Relaxed structures: Fd-3m LaRh2(100) on Pnma MoO3(100)

1 cell of LaRh2(100) on 2 of MoO3(100), with [01-1] along [011]; the film is strained by +2.3% and −3.3% in the plane and +1.0% along its normal. The learned potential PET-MAD placed the film on the substrate, for up to three pairs of terminations. DFT then relaxed up to 6 Å on each side of the interface, with the rest of the substrate held and the rest of the film rigid, and the same atoms of each slab alone.

The interface (7 La, 12 Mo, 36 O and 14 Rh atoms), relaxed in r2SCAN+rVV10:
69
Lattice="3.6869 3.9015 0 -3.6869 3.9015 0 0 0 46.08" pbc="T T F"
O -2.768 4.014 6.578
O 0.919 4.014 6.578
Mo -2.767 4.184 8.235
Mo 0.919 4.184 8.235
O 0.918 2.015 8.451
O 0.918 5.917 8.451
O -0.925 3.886 8.776
O 2.762 3.886 8.776
O -2.769 3.903 10.613
O 0.917 3.903 10.613
O -0.927 1.88 10.912
O -0.927 5.781 10.912
Mo -0.923 3.609 11.14
Mo 2.764 3.609 11.14
O -0.922 3.767 12.805
O 2.765 3.767 12.805
O 0.922 1.817 13.4
O 0.922 5.718 13.4
Mo 0.922 1.651 15.066
Mo 0.922 5.553 15.066
O -2.765 3.819 15.288
O 0.922 3.819 15.288
O -0.922 1.95 15.597
O -0.922 5.852 15.597
O 0.922 1.951 17.417
O 0.922 5.852 17.417
O -0.922 3.984 17.725
O 2.765 3.984 17.725
Mo -0.922 2.25 17.947
Mo -0.922 6.152 17.947
O -0.922 2.085 19.613
O -0.922 5.986 19.613
O -2.765 4.035 20.208
O 0.922 4.035 20.208
Mo -2.771 4.029 21.864
Mo 0.926 4.033 21.862
O 0.923 2.086 22.113
O 0.917 5.989 22.109
O -0.919 4.041 22.6
O 2.76 4.041 22.596
O -2.77 3.84 24.593
O -0.671 2.093 24.728
Mo -0.924 4.044 24.661
Mo 2.766 4.042 24.698
O 0.925 4.243 24.659
O -1.173 5.997 24.714
La 0.923 2.081 26.592
O 2.801 4.043 26.677
O -0.986 4.078 26.674
Rh -1.89 2.958 28.185
Rh 0.134 4.995 28.19
La 2.82 3.97 29.027
Rh 0.004 2.946 30.063
Rh -1.765 4.983 30.072
La 0.961 5.912 31.125
Rh 0.04 1.026 31.969
Rh 1.876 3.003 31.97
La -0.885 3.965 32.962
Rh 1.879 4.939 33.926
Rh 0.037 6.891 33.925
La 0.956 2.01 34.943
Rh -1.819 2.963 35.874
Rh 0.048 4.962 35.875
La 2.797 3.967 36.873
Rh 0.014 3.032 37.756
Rh -1.782 4.889 37.761
La 0.956 5.923 39.126
Rh -0.026 1.075 39.49
Rh 1.956 2.958 39.486

The strained slab of Fd-3m LaRh2(100) alone (7 La and 14 Rh atoms), relaxed in r2SCAN+rVV10:
21
Lattice="3.6869 3.9015 0 -3.6869 3.9015 0 0 0 25.6" pbc="T T F"
La 0.42 2.48 6.572
Rh -1.891 2.876 7.648
Rh 0.144 4.78 7.634
La 2.873 3.823 8.659
Rh -1.803 4.893 9.504
Rh -0.015 2.891 9.575
La 0.974 5.777 10.564
Rh 1.887 2.896 11.447
Rh 0.045 0.932 11.454
La -0.886 3.864 12.433
Rh 1.878 4.838 13.397
Rh 0.036 6.791 13.396
La 0.955 1.909 14.414
Rh -1.82 2.863 15.345
Rh 0.047 4.862 15.346
La 2.796 3.866 16.343
Rh 0.013 2.931 17.227
Rh -1.783 4.788 17.232
La 0.955 5.822 18.597
Rh -0.027 0.974 18.961
Rh 1.954 2.857 18.956

The interface (7 La, 12 Mo, 36 O and 14 Rh atoms), relaxed in r2SCAN+rVV10:
69
Lattice="3.6869 3.9015 0 -3.6869 3.9015 0 0 0 48" pbc="T T F"
O -2.768 4.014 7.055
O 0.919 4.014 7.055
Mo -2.767 4.184 8.711
Mo 0.919 4.184 8.711
O 0.918 2.015 8.928
O 0.918 5.917 8.928
O -0.925 3.886 9.252
O 2.762 3.886 9.252
O -2.769 3.903 11.089
O 0.917 3.903 11.089
O -0.927 1.88 11.389
O -0.927 5.781 11.389
Mo -0.923 3.609 11.617
Mo 2.764 3.609 11.617
O -0.922 3.767 13.282
O 2.765 3.767 13.282
O 0.922 1.817 13.877
O 0.922 5.718 13.877
Mo 0.922 1.651 15.543
Mo 0.922 5.553 15.543
O -2.765 3.819 15.765
O 0.922 3.819 15.765
O -0.922 1.95 16.073
O -0.922 5.852 16.073
O 0.922 1.951 17.894
O 0.922 5.852 17.894
O -0.922 3.984 18.202
O 2.765 3.984 18.202
Mo -0.922 2.25 18.424
Mo -0.922 6.152 18.424
O -0.922 2.085 20.09
O -0.922 5.986 20.09
O -2.765 4.035 20.685
O 0.922 4.035 20.685
Mo -2.756 4.139 22.342
Mo 0.928 4.134 22.346
O 0.988 2.041 22.56
O 0.88 5.939 22.589
O -0.921 3.922 22.989
O 2.782 4.055 23.009
O 0.933 3.844 24.719
O -2.76 4.084 24.848
O -0.771 5.916 25.02
Mo 2.774 3.89 25.208
Mo -0.885 4.051 25.183
O -1.059 2.007 25.497
O 2.582 3.668 27.03
O -0.848 4.209 27.006
La -1.843 2.049 27.726
Rh -1.722 5.834 28.111
Rh 0.093 2.135 29.86
Rh -1.812 4.027 29.957
La 2.866 3.077 30.452
Rh -1.83 1.967 31.7
Rh 0.044 3.987 31.733
La 0.96 1.051 32.623
Rh 1.881 3.95 33.61
Rh 0.037 5.901 33.612
La -0.885 2.974 34.574
Rh 0.038 0.047 35.537
Rh 1.88 2 35.538
La 0.91 4.981 36.508
Rh 0.04 1.972 37.497
Rh -1.804 3.968 37.49
La 2.733 3.089 38.427
Rh -1.883 2.083 39.337
Rh 0.076 3.942 39.286
La 0.993 1.109 40.624
Rh -0.404 5.909 40.926

The strained slab of Fd-3m LaRh2(100) alone (7 La and 14 Rh atoms), relaxed in r2SCAN+rVV10:
21
Lattice="3.6869 3.9015 0 -3.6869 3.9015 0 0 0 25.92" pbc="T T F"
Rh -1.289 5.865 6.614
La 0.966 5.143 6.864
Rh 0.151 2.1 8.184
Rh -1.834 3.937 8.258
La 2.875 3.136 9.136
Rh -1.788 1.992 10.045
Rh 0.055 3.994 10.061
La 1.02 1.088 11.025
Rh 1.91 3.973 11.995
Rh 0.066 5.923 11.997
La -0.855 2.997 12.958
Rh 1.909 2.022 13.922
Rh -3.62 3.971 13.921
La 0.94 5.003 14.892
Rh 0.069 1.995 15.881
Rh -1.774 3.99 15.874
La 2.762 3.111 16.811
Rh -1.854 2.106 17.722
Rh 0.105 3.964 17.671
La 1.023 1.131 19.008
Rh -0.374 5.931 19.311

The interface (7 La, 12 Mo, 36 O and 14 Rh atoms), relaxed in r2SCAN+rVV10:
69
Lattice="3.6869 3.9015 0 -3.6869 3.9015 0 0 0 48" pbc="T T F"
O -2.768 4.014 7.084
O 0.919 4.014 7.084
Mo -2.767 4.184 8.741
Mo 0.919 4.184 8.741
O 0.918 2.015 8.957
O 0.918 5.917 8.957
O -0.925 3.886 9.282
O 2.762 3.886 9.282
O -2.769 3.903 11.119
O 0.917 3.903 11.119
O -0.927 1.88 11.418
O -0.927 5.781 11.418
Mo -0.923 3.609 11.646
Mo 2.764 3.609 11.646
O -0.922 3.767 13.311
O 2.765 3.767 13.311
O 0.922 1.817 13.906
O 0.922 5.718 13.906
Mo 0.922 1.651 15.572
Mo 0.922 5.553 15.572
O -2.765 3.819 15.794
O 0.922 3.819 15.794
O -0.922 1.95 16.102
O -0.922 5.852 16.102
O 0.922 1.951 17.923
O 0.922 5.852 17.923
O -0.922 3.984 18.231
O 2.765 3.984 18.231
Mo -0.922 2.25 18.453
Mo -0.922 6.152 18.453
O -0.922 2.085 20.119
O -0.922 5.986 20.119
O -2.765 4.035 20.714
O 0.922 4.035 20.714
Mo -2.766 4.158 22.377
Mo 0.924 4.158 22.374
O 0.91 2.038 22.603
O 0.935 5.939 22.592
O -0.913 3.982 23.015
O 2.758 3.952 23.011
O -2.769 3.897 24.701
O 0.926 3.951 24.821
O -0.889 1.967 25.158
Mo -0.932 3.781 25.204
Mo 2.779 3.773 25.211
O -0.945 5.859 25.239
O -1.122 3.824 27.006
O 2.934 3.995 26.997
La -0.853 1.955 28.576
Rh -1.738 4.978 28.589
Rh 0.063 6.804 28.584
Rh 1.849 2.995 30.333
Rh 0.155 4.886 30.342
La -2.678 3.944 31.126
Rh 0.099 2.925 32.243
Rh 1.92 4.962 32.241
La -0.831 5.898 33.149
Rh 0.088 1.021 34.151
Rh -1.756 2.97 34.152
La 1.01 3.945 35.114
Rh -1.723 4.896 36.092
Rh 0.086 6.873 36.095
La -0.785 1.93 36.995
Rh 1.848 2.978 37.956
Rh 0.087 5.003 38.085
La -2.59 3.838 38.924
Rh -0.033 2.951 39.884
Rh 2.054 4.814 39.943
La 2.315 2.486 40.92

The strained slab of Fd-3m LaRh2(100) alone (7 La and 14 Rh atoms), relaxed in r2SCAN+rVV10:
21
Lattice="3.6869 3.9015 0 -3.6869 3.9015 0 0 0 25.6" pbc="T T F"
Rh -1.995 4.929 6.655
Rh 0.133 6.645 6.66
La -0.935 1.88 6.883
Rh 1.838 2.923 8.396
Rh -0.014 4.742 8.402
La -2.768 3.833 9.251
Rh -0.023 2.809 10.226
Rh 1.859 4.852 10.222
La -0.927 5.789 11.193
Rh -0.006 0.909 12.195
Rh -1.851 2.858 12.196
La 0.916 3.833 13.158
Rh -1.817 4.784 14.136
Rh -0.008 6.761 14.139
La -0.879 1.818 15.038
Rh 1.754 2.865 16
Rh -0.007 4.891 16.129
La -2.684 3.726 16.968
Rh -0.128 2.839 17.927
Rh 1.959 4.702 17.987
La 2.221 2.373 18.964
